Relaxed structures: P63mc BeO(10-10) on P63/m PrBr3(10-10)

3 cells of BeO(10-10) on 1 of PrBr3(10-10), with [0001] along [0001]; the film is strained by +1.7% and −1.6% in the plane and +0.2% along its normal. The learned potential PET-MAD placed the film on the substrate, for up to three pairs of terminations. DFT then relaxed up to 6 Å on each side of the interface, with the rest of the substrate held and the rest of the film rigid, and the same atoms of each slab alone.

The interface (42 Be, 18 Br, 42 O and 6 Pr atoms), relaxed in r2SCAN+rVV10:
108
Lattice="4.4416 0 0 0 7.9343 0 0 0 50.4" pbc="T T F"
Br 1.114 4.937 7.11
Br 1.115 1.821 8.602
Pr 3.337 3.993 8.914
Br 3.334 7.062 9.233
Br 1.113 4.796 10.895
Pr 1.11 7.913 11.196
Br 3.33 2.075 11.434
Br 3.331 6.673 12.929
Br 1.11 1.261 14.111
Br 1.11 5.832 15.569
Pr 3.331 0 15.811
Br 3.331 3.126 16.16
Br 1.11 0.841 17.753
Pr 1.11 3.967 18.101
Br 3.331 6.069 18.344
Br 3.331 2.706 19.801
Br 1.11 5.228 20.983
Br 1.115 1.895 22.514
Pr 3.335 4.002 22.701
Br 3.34 7.138 22.971
Br 1.117 4.806 24.587
Pr 1.126 0.006 24.978
Br 3.341 2.101 25.431
Br 3.353 6.654 26.449
O 1.18 1.362 28.561
O 1.181 4.026 28.6
O 1.174 6.671 28.646
Be 2.67 1.374 28.831
Be 2.668 4.029 28.829
Be 2.692 6.671 28.771
Be 0.608 2.699 29.224
Be 0.608 0.052 29.28
O 3.367 0.066 29.348
O 3.369 2.699 29.304
Be 0.609 5.344 29.27
O 3.367 5.341 29.341
O 1.153 0.062 30.916
Be 2.804 0.053 30.946
O 1.155 2.695 30.896
Be 2.803 2.7 30.946
O 1.153 5.341 30.919
Be 2.803 5.348 30.942
Be 0.608 1.38 31.676
O 3.371 1.381 31.688
Be 0.609 4.019 31.672
O 3.371 4.019 31.685
Be 0.609 6.666 31.677
O 3.372 6.668 31.691
O 1.15 1.377 33.236
Be 2.819 1.379 33.241
O 1.15 4.021 33.236
Be 2.819 4.024 33.241
O 1.15 6.666 33.236
Be 2.819 6.668 33.241
Be 0.598 0.056 34.02
O 3.371 0.054 34.025
Be 0.598 2.701 34.02
O 3.371 2.699 34.025
Be 0.598 5.346 34.02
O 3.371 5.344 34.025
O 1.15 0.054 35.569
Be 2.819 0.056 35.574
O 1.15 2.699 35.569
Be 2.819 2.701 35.574
O 1.15 5.344 35.569
Be 2.819 5.346 35.574
Be 0.598 1.379 36.353
O 3.371 1.377 36.358
Be 0.598 4.023 36.353
O 3.371 4.022 36.358
Be 0.598 6.668 36.353
O 3.371 6.666 36.358
O 1.15 1.377 37.902
Be 2.819 1.379 37.907
O 1.15 4.021 37.902
Be 2.819 4.024 37.907
O 1.15 6.666 37.902
Be 2.819 6.668 37.907
Be 0.598 0.056 38.686
O 3.371 0.054 38.691
Be 0.598 2.701 38.686
O 3.371 2.699 38.691
Be 0.598 5.346 38.686
O 3.371 5.344 38.691
O 1.155 0.055 40.236
Be 2.83 0.055 40.247
O 1.155 2.7 40.236
Be 2.83 2.7 40.247
O 1.155 5.345 40.236
Be 2.83 5.344 40.247
Be 0.582 1.378 40.97
O 3.378 1.377 41.006
Be 0.582 4.023 40.97
O 3.378 4.022 41.006
Be 0.582 6.668 40.97
O 3.378 6.667 41.006
O 1.155 1.377 42.597
O 1.155 4.022 42.597
O 1.155 6.667 42.597
Be 2.834 1.379 42.662
Be 2.834 4.023 42.662
Be 2.834 6.668 42.662
Be 0.449 0.055 43.074
Be 0.449 2.7 43.074
Be 0.449 5.345 43.074
O 3.405 0.056 43.301
O 3.405 2.701 43.301
O 3.405 5.346 43.301

The slab of P63/m PrBr3(10-10) alone (18 Br and 6 Pr atoms), relaxed in r2SCAN+rVV10:
24
Lattice="4.4416 0 0 0 7.9343 0 0 0 33.6" pbc="T T F"
Br 1.114 4.937 6.956
Br 1.115 1.821 8.449
Pr 3.337 3.993 8.761
Br 3.334 7.062 9.079
Br 1.113 4.796 10.741
Pr 1.11 7.913 11.042
Br 3.33 2.075 11.281
Br 3.331 6.673 12.776
Br 1.11 1.261 13.958
Br 1.11 5.832 15.415
Pr 3.331 0 15.657
Br 3.331 3.126 16.006
Br 1.11 0.841 17.599
Pr 1.11 3.967 17.948
Br 3.331 6.069 18.19
Br 3.331 2.706 19.647
Br 1.11 5.228 20.829
Br 1.11 1.902 22.317
Pr 3.331 3.998 22.555
Br 3.331 7.112 22.822
Br 1.11 4.859 24.503
Pr 1.11 7.918 24.774
Br 3.331 2.144 25.113
Br 3.331 6.987 26.582

The strained slab of P63mc BeO(10-10) alone (42 Be and 42 O atoms), relaxed in r2SCAN+rVV10:
84
Lattice="4.4416 0 0 0 7.9343 0 0 0 28" pbc="T T F"
O 1.185 1.378 6.654
O 1.184 4.023 6.654
O 1.185 6.667 6.654
Be 2.668 1.378 6.87
Be 2.668 4.023 6.87
Be 2.668 6.668 6.87
Be 0.613 0.055 7.285
Be 0.613 2.7 7.285
Be 0.612 5.345 7.285
O 3.373 0.056 7.353
O 3.373 2.7 7.353
O 3.372 5.345 7.353
O 1.158 0.055 8.953
Be 2.804 0.056 8.983
O 1.158 2.7 8.953
Be 2.805 2.7 8.983
O 1.158 5.345 8.953
Be 2.805 5.345 8.983
Be 0.614 1.378 9.711
O 3.375 1.378 9.722
Be 0.614 4.022 9.711
O 3.375 4.023 9.722
Be 0.614 6.667 9.711
O 3.375 6.668 9.722
O 1.152 1.377 11.272
Be 2.821 1.379 11.277
O 1.152 4.021 11.272
Be 2.821 4.024 11.277
O 1.152 6.666 11.272
Be 2.821 6.668 11.277
Be 0.6 0.056 12.056
O 3.373 0.055 12.061
Be 0.6 2.701 12.056
O 3.373 2.699 12.061
Be 0.6 5.346 12.056
O 3.373 5.344 12.061
O 1.152 0.054 13.605
Be 2.821 0.056 13.61
O 1.152 2.699 13.605
Be 2.821 2.701 13.61
O 1.152 5.344 13.605
Be 2.821 5.346 13.61
Be 0.6 1.379 14.389
O 3.373 1.377 14.394
Be 0.6 4.023 14.389
O 3.373 4.022 14.394
Be 0.6 6.668 14.389
O 3.373 6.666 14.394
O 1.152 1.377 15.939
Be 2.821 1.379 15.943
O 1.152 4.021 15.939
Be 2.821 4.024 15.943
O 1.152 6.666 15.939
Be 2.821 6.668 15.943
Be 0.6 0.056 16.722
O 3.373 0.055 16.728
Be 0.6 2.701 16.722
O 3.373 2.699 16.728
Be 0.6 5.346 16.722
O 3.373 5.344 16.728
O 1.157 0.056 18.272
Be 2.833 0.055 18.283
O 1.157 2.7 18.272
Be 2.833 2.7 18.283
O 1.157 5.345 18.272
Be 2.833 5.344 18.283
Be 0.584 1.378 19.007
O 3.38 1.377 19.042
Be 0.584 4.023 19.007
O 3.38 4.022 19.042
Be 0.584 6.668 19.007
O 3.38 6.667 19.042
O 1.157 1.377 20.633
O 1.157 4.022 20.633
O 1.157 6.667 20.633
Be 2.837 1.379 20.698
Be 2.837 4.023 20.698
Be 2.837 6.668 20.698
Be 0.451 0.055 21.111
Be 0.451 2.7 21.111
Be 0.451 5.345 21.111
O 3.408 0.056 21.338
O 3.408 2.701 21.338
O 3.408 5.346 21.338
